Relaxed structures: Fd-3m YPt2(111) on Cmc21 Si2N2O(110)

2 cells of YPt2(111) on 2 of Si2N2O(110), with [10-1] along [1-10]; the film is strained by +3.7% and −3.3% in the plane and +0.2% along its normal. The learned potential PET-MAD placed the film on the substrate, for up to three pairs of terminations. DFT then relaxed up to 6 Å on each side of the interface, with the rest of the substrate held and the rest of the film rigid, and the same atoms of each slab alone.

The interface (32 N, 16 O, 24 Pt, 32 Si and 12 Y atoms), relaxed in r2SCAN+rVV10:
116
Lattice="0 5.2174 0 -9.6977 0 0 0 0 44.8" pbc="T T F"
N -8.97 2.259 7.053
N -4.121 2.259 7.053
Si -7.467 2.621 7.469
Si -2.618 2.621 7.469
O -6.883 4.103 7.579
O -2.034 4.103 7.579
N -6.517 1.462 8.211
N -1.668 1.462 8.211
Si -9.67 1.683 8.453
Si -4.821 1.683 8.453
Si -7.272 0.007 8.732
Si -2.423 0.007 8.732
N -8.953 0.19 9.02
N -4.104 0.19 9.02
O -9.477 2.77 9.687
O -4.628 2.77 9.687
Si -4.852 4.314 10.138
Si -0.003 4.314 10.138
N -6.53 4.71 10.196
N -1.681 4.71 10.196
N -8.95 4.506 11.676
N -4.102 4.506 11.676
Si -7.278 4.879 11.74
Si -2.429 4.879 11.74
O -7.019 1.174 12.27
O -2.17 1.174 12.27
N -6.524 3.775 12.831
N -1.675 3.775 12.831
Si -4.85 4.005 13.147
Si -0.001 4.005 13.147
Si -7.274 2.328 13.385
Si -2.425 2.328 13.385
N -8.948 2.558 13.701
N -4.1 2.558 13.701
O -9.443 5.16 14.261
O -4.594 5.16 14.261
Si -4.85 1.455 14.796
Si -0.001 1.455 14.796
N -6.524 1.84 14.862
N -1.675 1.84 14.862
N -8.948 1.605 16.338
N -4.1 1.605 16.338
Si -7.274 1.991 16.404
Si -2.425 1.991 16.404
O -7.019 3.503 16.939
O -2.17 3.503 16.939
N -6.524 0.887 17.499
N -1.675 0.887 17.499
Si -4.85 1.118 17.815
Si -0.001 1.118 17.815
Si -7.274 4.658 18.053
Si -2.425 4.658 18.053
N -8.948 4.888 18.369
N -4.1 4.888 18.369
O -9.443 2.272 18.93
O -4.594 2.272 18.93
Si -4.848 3.78 19.462
Si -0.009 3.786 19.463
N -6.526 4.148 19.519
N -1.679 4.175 19.546
N -8.96 3.983 21.004
N -4.1 3.953 21
Si -7.287 4.409 21.032
Si -2.449 4.448 21.069
O -7.094 0.771 21.375
O -2.381 0.831 21.394
N -6.548 3.385 22.227
N -1.691 3.414 22.308
Si -9.668 3.542 22.51
Si -4.846 3.598 22.51
Si -7.26 1.8 22.614
Si -2.438 1.823 22.714
N -8.921 2.098 23.085
N -4.037 2.266 23.239
O -4.492 4.862 23.521
O -9.183 4.637 23.674
N -1.678 1.018 23.966
N -6.567 1.387 24.065
Si -0.01 0.966 24.296
Si -4.929 1.146 24.339
Y -2.695 4.406 24.975
Y -7.667 3.211 25.076
Pt -9.44 1.496 26.539
Pt -4.553 0.83 26.588
Pt -5.026 3.435 26.851
Pt -0.186 4.123 26.882
Pt -2.434 2.49 27.052
Pt -7.282 5.103 27.092
Y -2.3 5.104 28.437
Y -7.142 2.45 28.453
Pt -0.498 2.381 28.952
Pt -5.336 5.147 28.963
Y -3.964 2.484 29.564
Y -8.829 5.059 29.571
Pt -6.274 1.157 31.185
Pt -1.421 1.158 31.185
Pt -8.697 2.465 31.184
Pt -6.27 3.766 31.185
Pt -1.426 3.766 31.185
Pt -3.848 5.073 31.184
Y -3.831 2.456 32.825
Y -8.68 5.065 32.825
Pt -7.123 2.462 33.365
Pt -2.274 5.071 33.365
Y -0.686 2.45 33.871
Y -5.535 5.059 33.871
Pt -8.169 1.306 35.537
Pt -2.915 1.324 35.527
Pt -5.514 2.297 35.495
Pt -7.764 3.932 35.527
Pt -3.32 3.914 35.537
Pt -0.665 4.906 35.495
Y -0.638 2.446 37.197
Y -5.487 5.055 37.197
Pt -4.058 2.475 37.763
Pt -8.907 5.084 37.763

The strained slab of Fd-3m YPt2(111) alone (24 Pt and 12 Y atoms), relaxed in r2SCAN+rVV10:
36
Lattice="0 5.2174 0 -9.6977 0 0 0 0 25.6" pbc="T T F"
Y -7.056 2.446 6.641
Y -2.207 5.055 6.641
Pt -4.404 1 8
Pt -9.253 3.608 8
Pt -7.096 0.027 8.059
Pt -9.677 0.965 8.056
Pt -2.248 2.636 8.059
Pt -4.828 3.573 8.056
Y -7.078 2.487 9.783
Y -2.229 5.095 9.783
Pt -0.608 2.501 10.194
Pt -5.456 5.109 10.194
Y -3.932 2.489 10.755
Y -8.781 5.098 10.755
Pt -6.303 1.189 12.414
Pt -1.45 1.19 12.414
Pt -8.726 2.497 12.414
Pt -6.299 3.798 12.414
Pt -1.454 3.798 12.414
Pt -3.877 5.105 12.414
Y -3.86 2.488 14.054
Y -8.709 5.097 14.054
Pt -7.152 2.494 14.594
Pt -2.303 5.103 14.594
Y -0.714 2.482 15.1
Y -5.563 5.091 15.1
Pt -5.542 2.329 16.724
Pt -0.694 4.938 16.724
Pt -8.197 1.338 16.766
Pt -2.943 1.356 16.756
Pt -3.348 3.946 16.766
Pt -7.792 3.964 16.756
Y -0.666 2.478 18.427
Y -5.515 5.087 18.427
Pt -4.086 2.507 18.992
Pt -8.935 5.116 18.992

The interface (32 N, 16 O, 24 Pt, 32 Si and 12 Y atoms), relaxed in r2SCAN+rVV10:
116
Lattice="0 5.2174 0 -9.6977 0 0 0 0 43.2" pbc="T T F"
N -8.97 2.259 6.517
N -4.121 2.259 6.517
Si -7.467 2.621 6.933
Si -2.618 2.621 6.933
O -6.883 4.103 7.043
O -2.034 4.103 7.043
N -6.517 1.462 7.675
N -1.668 1.462 7.675
Si -9.67 1.683 7.917
Si -4.821 1.683 7.917
Si -7.272 0.007 8.196
Si -2.423 0.007 8.196
N -8.953 0.19 8.484
N -4.104 0.19 8.484
O -9.477 2.77 9.151
O -4.628 2.77 9.151
Si -4.852 4.314 9.602
Si -0.003 4.314 9.602
N -6.53 4.71 9.66
N -1.681 4.71 9.66
N -8.95 4.506 11.14
N -4.102 4.506 11.14
Si -7.278 4.879 11.204
Si -2.429 4.879 11.204
O -7.019 1.174 11.734
O -2.17 1.174 11.734
N -6.524 3.775 12.295
N -1.675 3.775 12.295
Si -4.85 4.005 12.611
Si -0.001 4.005 12.611
Si -7.274 2.328 12.849
Si -2.425 2.328 12.849
N -8.948 2.558 13.165
N -4.1 2.558 13.165
O -9.443 5.16 13.725
O -4.594 5.16 13.725
Si -4.85 1.455 14.261
Si -0.001 1.455 14.261
N -6.524 1.84 14.326
N -1.675 1.84 14.326
N -8.948 1.605 15.802
N -4.1 1.605 15.802
Si -7.274 1.991 15.867
Si -2.425 1.991 15.867
O -7.019 3.503 16.403
O -2.17 3.503 16.403
N -6.524 0.887 16.963
N -1.675 0.887 16.963
Si -4.85 1.118 17.279
Si -0.001 1.118 17.279
Si -7.274 4.658 17.517
Si -2.425 4.658 17.517
N -8.948 4.888 17.833
N -4.1 4.888 17.833
O -9.443 2.272 18.394
O -4.594 2.272 18.394
Si -4.85 3.793 18.936
Si -0.002 3.773 18.917
N -6.519 4.19 19.001
N -1.674 4.184 19.012
N -8.918 3.808 20.432
N -4.106 4.045 20.48
Si -7.31 4.414 20.518
Si -2.42 4.406 20.552
O -7.263 0.795 20.882
O -2.195 0.718 21.056
N -1.687 3.316 21.717
N -6.532 3.393 21.697
Si -9.686 3.497 21.94
Si -4.841 3.61 21.975
Si -7.313 1.852 22.128
Si -2.429 1.831 22.236
N -4.103 2.156 22.484
O -9.362 4.872 22.677
N -8.91 2.206 22.799
O -4.419 4.775 23.152
N -6.569 1.256 23.499
Si -0.057 0.84 23.699
Si -4.918 1.185 23.679
N -1.724 1.263 23.698
Y -2.806 4.735 24.85
Y -7.647 2.366 25.131
Pt -4.339 1.958 25.773
Pt -9.203 5.092 25.772
Y -1.177 2.169 26.377
Y -5.883 4.925 26.554
Pt -3.51 3.749 27.676
Pt -8.481 3.373 27.795
Pt -8.141 0.763 28.118
Pt -5.884 2.343 28.062
Pt -1.036 4.889 28.057
Pt -3.346 1.142 28.174
Y -1.068 2.26 29.691
Y -5.932 4.853 29.765
Pt -7.58 2.336 30.189
Pt -2.74 4.728 30.177
Y -4.233 2.243 30.722
Y -9.082 4.852 30.722
Pt -6.702 0.939 32.38
Pt -1.849 0.938 32.38
Pt -9.124 2.246 32.38
Pt -6.698 3.547 32.38
Pt -1.853 3.548 32.38
Pt -4.275 4.855 32.38
Y -4.185 2.241 34.074
Y -9.034 4.85 34.074
Pt -1.001 2.242 34.53
Pt -5.85 4.85 34.53
Y -7.329 2.245 35.545
Y -2.481 4.854 35.545
Pt -0.047 0.929 36.631
Pt -4.895 0.956 36.627
Pt -4.896 3.538 36.631
Pt -0.046 3.565 36.627
Pt -2.541 2.246 36.696
Pt -7.39 4.855 36.696

The strained slab of Fd-3m YPt2(111) alone (24 Pt and 12 Y atoms), relaxed in r2SCAN+rVV10:
36
Lattice="0 5.2174 0 -9.6977 0 0 0 0 25.6" pbc="T T F"
Y -7.567 2.156 7.115
Y -2.717 4.97 7.122
Pt -9.351 4.988 7.55
Pt -4.511 2.137 7.551
Y -0.943 2.317 8.355
Y -5.799 4.807 8.351
Pt -8.239 3.469 9.606
Pt -3.394 3.656 9.607
Pt -8.133 0.85 9.789
Pt -3.282 1.059 9.786
Pt -5.772 2.247 9.981
Pt -0.924 4.875 9.977
Y -1.063 2.268 11.575
Y -5.911 4.858 11.574
Pt -7.577 2.298 11.996
Pt -2.727 4.83 11.996
Y -4.227 2.259 12.534
Y -9.075 4.867 12.534
Pt -6.696 0.954 14.192
Pt -1.843 0.954 14.192
Pt -9.117 2.261 14.191
Pt -6.691 3.563 14.192
Pt -1.847 3.563 14.192
Pt -4.269 4.87 14.191
Y -4.178 2.257 15.886
Y -9.027 4.865 15.886
Pt -0.995 2.257 16.342
Pt -5.843 4.866 16.342
Y -7.323 2.26 17.357
Y -2.474 4.869 17.357
Pt -0.041 0.945 18.442
Pt -4.888 0.972 18.439
Pt -4.889 3.553 18.442
Pt -0.04 3.58 18.439
Pt -2.534 2.261 18.508
Pt -7.383 4.87 18.508

The interface (32 N, 16 O, 24 Pt, 32 Si and 12 Y atoms), relaxed in r2SCAN+rVV10:
116
Lattice="0 5.2174 0 -9.6977 0 0 0 0 44.8" pbc="T T F"
N -8.97 2.259 7.141
N -4.121 2.259 7.141
Si -7.467 2.621 7.557
Si -2.618 2.621 7.557
O -6.883 4.103 7.667
O -2.034 4.103 7.667
N -6.517 1.462 8.3
N -1.668 1.462 8.3
Si -9.67 1.683 8.541
Si -4.821 1.683 8.541
Si -7.272 0.007 8.82
Si -2.423 0.007 8.82
N -8.953 0.19 9.108
N -4.104 0.19 9.108
O -9.477 2.77 9.775
O -4.628 2.77 9.775
Si -4.852 4.314 10.226
Si -0.003 4.314 10.226
N -6.53 4.71 10.284
N -1.681 4.71 10.284
N -8.95 4.506 11.765
N -4.102 4.506 11.765
Si -7.278 4.879 11.828
Si -2.429 4.879 11.828
O -7.019 1.174 12.359
O -2.17 1.174 12.359
N -6.524 3.775 12.919
N -1.675 3.775 12.919
Si -4.85 4.005 13.235
Si -0.001 4.005 13.235
Si -7.274 2.328 13.473
Si -2.425 2.328 13.473
N -8.948 2.558 13.789
N -4.1 2.558 13.789
O -9.443 5.16 14.35
O -4.594 5.16 14.35
Si -4.85 1.455 14.885
Si -0.001 1.455 14.885
N -6.524 1.84 14.95
N -1.675 1.84 14.95
N -8.948 1.605 16.427
N -4.1 1.605 16.427
Si -7.274 1.991 16.492
Si -2.425 1.991 16.492
O -7.019 3.503 17.027
O -2.17 3.503 17.027
N -6.524 0.887 17.588
N -1.675 0.887 17.588
Si -4.85 1.118 17.904
Si -0.001 1.118 17.904
Si -7.274 4.658 18.142
Si -2.425 4.658 18.142
N -8.948 4.888 18.457
N -4.1 4.888 18.457
O -9.443 2.272 19.018
O -4.594 2.272 19.018
Si -0.005 3.783 19.547
Si -4.851 3.783 19.553
N -6.525 4.173 19.619
N -1.679 4.155 19.618
N -8.951 3.943 21.087
N -4.101 3.932 21.095
Si -7.274 4.335 21.163
Si -2.427 4.331 21.163
O -2.218 0.662 21.607
O -6.998 0.624 21.701
N -6.53 3.231 22.26
N -1.678 3.238 22.295
Si -9.688 3.419 22.554
Si -4.856 3.453 22.565
Si -2.425 1.745 22.818
Si -7.268 1.773 22.829
N -8.959 1.956 23.072
N -4.096 2.014 23.122
O -9.28 4.536 23.686
O -4.581 4.618 23.684
Si -0.014 0.833 24.144
Si -4.909 0.922 24.177
N -1.663 1.109 24.189
N -6.542 1.32 24.299
Pt -1.879 0.21 26.115
Pt -6.679 2.51 26.108
Pt -9.09 1.396 26.335
Pt -4.267 1.283 26.373
Pt -9.138 4.007 26.382
Pt -4.259 3.869 26.471
Y -6.654 0.013 27.38
Y -1.774 2.712 27.465
Pt -8.005 2.744 28.431
Pt -3.099 0.049 28.465
Y -0.066 0.068 28.931
Y -4.969 2.674 28.971
Pt -7.315 1.188 30.503
Pt -4.798 0.056 30.585
Pt -2.496 1.574 30.559
Pt -9.655 2.665 30.586
Pt -7.118 3.806 30.739
Pt -2.239 4.174 30.733
Y -9.621 0.084 32.278
Y -4.772 2.692 32.278
Pt -6.35 0.085 32.826
Pt -1.501 2.694 32.826
Y -3.093 0.089 33.252
Y -7.942 2.697 33.252
Pt -8.127 0.122 34.86
Pt -3.278 2.731 34.86
Pt -5.661 1.377 35.105
Pt -0.883 1.368 35.116
Pt -5.732 3.976 35.116
Pt -0.812 3.986 35.105
Y -3.267 0.083 36.493
Y -8.116 2.692 36.493
Pt -9.411 0.08 37.303
Pt -4.562 2.688 37.303
Y -6.361 0.09 37.68
Y -1.512 2.698 37.68

The strained slab of Fd-3m YPt2(111) alone (24 Pt and 12 Y atoms), relaxed in r2SCAN+rVV10:
36
Lattice="0 5.2174 0 -9.6977 0 0 0 0 25.6" pbc="T T F"
Pt -1.638 0.038 7.121
Pt -6.486 2.635 7.119
Pt -8.967 1.325 7.192
Pt -4.119 1.346 7.195
Pt -4.123 3.931 7.161
Pt -8.974 3.957 7.165
Y -6.529 0.033 8.313
Y -1.681 2.638 8.318
Pt -8.03 2.682 9.261
Pt -3.184 5.202 9.262
Y -9.673 0.035 9.764
Y -4.828 2.636 9.763
Pt -7.24 1.18 11.328
Pt -2.401 1.498 11.325
Pt -4.719 0.027 11.464
Pt -9.569 2.637 11.462
Pt -7.061 3.794 11.495
Pt -2.203 4.101 11.497
Y -9.603 0.03 13.079
Y -4.754 2.639 13.079
Pt -6.332 0.032 13.627
Pt -1.483 2.641 13.627
Y -3.075 0.035 14.053
Y -7.924 2.644 14.053
Pt -8.109 0.069 15.661
Pt -3.26 2.677 15.661
Pt -5.644 1.324 15.906
Pt -0.866 1.314 15.917
Pt -5.714 3.923 15.917
Pt -0.795 3.932 15.906
Y -3.25 0.03 17.294
Y -8.098 2.639 17.294
Pt -9.394 0.026 18.104
Pt -4.545 2.635 18.104
Y -6.343 0.036 18.481
Y -1.494 2.645 18.481
